Relaxed point defects in ZrNbC2 (R-3m)

Each is one defect in a periodic cell, named by the atoms that it adds and removes. Nearby atoms may have rearranged, and its site needn't be the most stable one. Unless it was free, the lattice is the bulk crystal's, which may come from another functional.

One interstitial H atom (C6HNb3Zr3), relaxed in r2SCAN with the lattice free:
13
Lattice="4.9103 2.8366 -0.0006 -4.9103 2.8365 -0.0006 0 -1.8922 5.3041" pbc="T T T"
H 0.002 3.785 0.323
C -1.64 0.94 1.391
C 1.644 0.94 1.391
C 0.002 3.785 1.455
Nb 0.002 1.841 2.683
Nb -3.233 1.914 2.65
Nb 3.237 1.914 2.65
C 0.002 0.015 3.926
C -1.627 2.826 3.925
C 1.631 2.826 3.925
Zr 0.002 -1.808 5.264
Zr -1.707 0.897 5.291
Zr 1.711 0.897 5.292
